Relaxed structures: Ccce AuSn4(001) on Cmcm CsCuO(110)

3 cells of AuSn4(001) on 4 of CsCuO(110), with [3-10] along [1-14]; the film is strained by +0.4% and +0.3% in the plane and −0.4% along its normal. The learned potential PET-MAD placed the film on the substrate, for up to three pairs of terminations. DFT then relaxed up to 6 Å on each side of the interface, with the rest of the substrate held and the rest of the film rigid, and the same atoms of each slab alone.

The interface (12 Au, 40 Cs, 40 Cu, 40 O and 48 Sn atoms), relaxed in r2SCAN+rVV10:
180
Lattice="9.8321 5.9262 0 -9.8321 5.9262 0 0 0 51.84" pbc="T T F"
Cs -3.685 3.441 6.644
Cs 1.231 3.441 6.644
Cs -3.685 9.367 6.644
Cs 1.231 9.367 6.644
O -6.156 5.013 7.644
O -1.24 5.013 7.644
O 3.676 5.013 7.644
O -1.24 10.939 7.644
Cu -0.011 0.279 8.244
Cu -7.38 6.211 8.243
Cu -4.927 6.205 8.244
Cu -2.464 6.211 8.243
Cu -0.01 6.205 8.244
Cu 2.452 6.211 8.243
Cu 4.906 6.205 8.244
Cu 7.368 6.211 8.243
O 1.218 1.478 8.857
O -3.698 7.404 8.857
O 1.218 7.404 8.857
O 6.134 7.404 8.857
Cs -1.233 3.069 9.925
Cs 3.683 3.069 9.925
Cs -1.233 8.995 9.925
Cs 3.683 8.995 9.925
Cs -8.603 6.312 11.78
Cs -3.687 6.312 11.78
Cs 1.229 6.312 11.78
Cs 6.145 6.312 11.78
O -1.229 2.047 12.756
O -6.145 7.973 12.756
O -1.229 7.973 12.756
O 3.687 7.973 12.756
Cu -4.916 3.206 13.438
Cu -2.458 3.206 13.438
Cu 0 3.206 13.438
Cu 2.458 3.206 13.438
Cu 4.916 3.206 13.438
Cu -2.458 9.132 13.438
Cu 0 9.132 13.438
Cu 2.458 9.132 13.438
O -3.687 4.365 14.119
O 1.229 4.365 14.119
O 6.145 4.365 14.119
O 1.229 10.291 14.119
Cs -6.145 6.025 15.095
Cs -1.229 6.025 15.095
Cs 3.687 6.025 15.095
Cs 8.603 6.025 15.095
Cs -3.687 3.268 16.958
Cs 1.229 3.268 16.958
Cs -3.687 9.195 16.958
Cs 1.229 9.195 16.958
O -6.145 4.929 17.934
O -1.229 4.929 17.934
O 3.687 4.929 17.934
O -1.229 10.855 17.934
Cu 0 0.162 18.616
Cu -7.374 6.088 18.616
Cu -4.916 6.088 18.616
Cu -2.458 6.088 18.616
Cu 0 6.088 18.616
Cu 2.458 6.088 18.616
Cu 4.916 6.088 18.616
Cu 7.374 6.088 18.616
O 1.229 1.321 19.297
O -3.687 7.247 19.297
O 1.229 7.247 19.297
O 6.145 7.247 19.297
Cs -1.229 2.981 20.273
Cs 3.687 2.981 20.273
Cs -1.229 8.908 20.273
Cs 3.687 8.908 20.273
Cs -8.603 6.151 22.136
Cs -3.687 6.151 22.136
Cs 1.229 6.151 22.136
Cs 6.145 6.151 22.136
O -1.229 1.885 23.112
O -6.145 7.811 23.112
O -1.229 7.811 23.112
O 3.687 7.811 23.112
Cu -4.916 3.044 23.794
Cu -2.458 3.044 23.794
Cu 0 3.044 23.794
Cu 2.458 3.044 23.794
Cu 4.916 3.044 23.794
Cu -2.458 8.97 23.794
Cu 0 8.97 23.794
Cu 2.458 8.97 23.794
O -3.687 4.203 24.475
O 1.229 4.203 24.475
O 6.145 4.203 24.475
O 1.229 10.129 24.475
Cs -6.145 5.864 25.451
Cs -1.229 5.864 25.451
Cs 3.687 5.864 25.451
Cs 8.603 5.864 25.451
Cs -3.696 3.214 27.329
Cs 1.231 9.198 27.311
Cs 1.231 3.143 27.409
Cs -3.693 9.136 27.375
O -6.155 4.872 28.348
O 3.718 4.717 28.419
O -1.26 4.771 28.361
O -1.201 10.822 28.375
Cu 2.47 5.927 28.922
Cu 0.002 5.956 28.887
Cu 0.009 0.146 29.048
Cu -7.372 6.04 29.021
Cu -4.906 6.03 28.97
Cu -2.455 5.998 28.959
Cu 4.915 5.96 28.977
Cu 7.37 6.055 28.963
O 1.243 7.158 29.387
O -3.658 7.196 29.542
O 6.099 7.208 29.508
O 1.256 1.283 29.659
Cs 3.572 8.739 30.534
Cs -0.988 8.758 30.56
Cs -1.615 2.998 30.842
Cs 3.808 2.776 30.919
Sn 3.275 6.085 33.35
Sn -5.137 4.946 33.372
Sn 0.416 0.997 33.499
Sn -2.913 6.929 33.492
Sn 1.059 4.043 33.59
Sn -2.336 9.971 33.74
Au -0.936 5.519 34.724
Au 5.528 5.526 34.847
Au -7.431 5.586 34.773
Sn 1.394 7.065 35.426
Sn 7.886 7.072 35.411
Sn -3.264 3.978 35.459
Sn 0.116 9.924 35.483
Sn -5.151 7.114 35.604
Sn 3.296 3.943 35.655
Sn 1.117 1.231 36.731
Sn -6.352 3.98 36.743
Sn 0.205 4.045 36.794
Sn -2.101 7.03 36.761
Sn 4.439 7.152 36.764
Sn -3.018 9.853 36.818
Au -4.219 5.498 37.834
Au 2.31 5.608 37.832
Au 8.884 5.56 37.791
Sn -2.053 4 38.872
Sn 4.502 4 38.872
Sn -6.414 7.1 38.864
Sn 0.141 7.1 38.864
Sn 6.696 7.1 38.864
Sn 1.224 9.926 38.872
Sn 0.143 1.174 39.974
Sn -5.326 3.999 39.974
Sn 1.229 3.999 39.974
Sn -3.134 7.101 39.974
Sn 3.42 7.101 39.974
Sn -2.049 9.925 39.974
Au -7.512 5.55 41.033
Au -0.957 5.55 41.033
Au 5.598 5.55 41.033
Sn -5.414 7.14 42.033
Sn 1.141 7.14 42.033
Sn 7.696 7.14 42.033
Sn -3.057 3.965 42.053
Sn 3.498 3.965 42.053
Sn 0.221 9.892 42.053
Sn 1.274 1.19 43.302
Sn -6.487 4.003 43.316
Sn 0.067 4.003 43.316
Sn 6.622 4.003 43.316
Sn -2.003 7.117 43.302
Sn 4.552 7.117 43.302
Au -4.244 5.564 43.998
Au 2.31 5.564 43.998
Au 8.865 5.564 43.998
Sn -2.236 4.152 45.201
Sn 4.319 4.152 45.201
Sn -6.256 6.982 45.183
Sn 0.299 6.982 45.183
Sn 6.854 6.982 45.183
Sn 1.042 10.078 45.201

The strained slab of Ccce AuSn4(001) alone (12 Au and 48 Sn atoms), relaxed in r2SCAN+rVV10:
60
Lattice="9.8321 5.9262 0 -9.8321 5.9262 0 0 0 25.6" pbc="T T F"
Sn 0.047 0.278 6.885
Sn 1.341 4.841 6.883
Sn 3.616 6.889 7.033
Sn -2.227 10.08 7.037
Sn -5.597 3.957 7.184
Sn -2.849 7.085 7.181
Au -7.55 5.476 8.328
Au 5.61 5.523 8.297
Au -0.893 5.572 8.326
Sn -1.887 1.149 8.983
Sn -3.177 3.993 8.96
Sn 3.277 3.97 8.982
Sn -5.266 7.053 8.959
Sn 1.383 7.091 9.108
Sn 0.01 9.878 9.109
Sn 1.17 1.183 10.248
Sn 0.221 3.937 10.246
Sn -6.292 3.904 10.303
Sn 4.438 7.043 10.294
Sn -2.149 7.141 10.303
Sn -3.045 9.928 10.291
Au -4.217 5.519 11.281
Au 2.341 5.472 11.335
Au 8.89 5.566 11.335
Sn -2.035 3.97 12.364
Sn 4.519 3.97 12.364
Sn -6.396 7.07 12.356
Sn 0.159 7.07 12.356
Sn 6.714 7.07 12.356
Sn 1.242 9.896 12.364
Sn 0.161 1.144 13.466
Sn -5.308 3.969 13.466
Sn 1.247 3.969 13.466
Sn -3.117 7.07 13.466
Sn 3.438 7.07 13.466
Sn -2.031 9.895 13.466
Au -7.494 5.519 14.526
Au -0.939 5.52 14.526
Au 5.616 5.52 14.526
Sn -3.039 3.935 15.545
Sn 3.516 3.935 15.545
Sn -5.396 7.11 15.526
Sn 1.159 7.11 15.526
Sn 7.714 7.11 15.526
Sn 0.238 9.861 15.545
Sn 1.292 1.16 16.794
Sn -6.47 3.973 16.808
Sn 0.085 3.973 16.808
Sn -1.985 7.086 16.794
Sn 4.57 7.086 16.794
Sn -3.192 9.899 16.808
Au -4.227 5.534 17.49
Au 2.328 5.534 17.49
Au 8.883 5.534 17.49
Sn -2.218 4.122 18.693
Sn 4.337 4.122 18.693
Sn -6.238 6.952 18.675
Sn 0.317 6.952 18.675
Sn 6.871 6.952 18.675
Sn 1.06 10.048 18.693
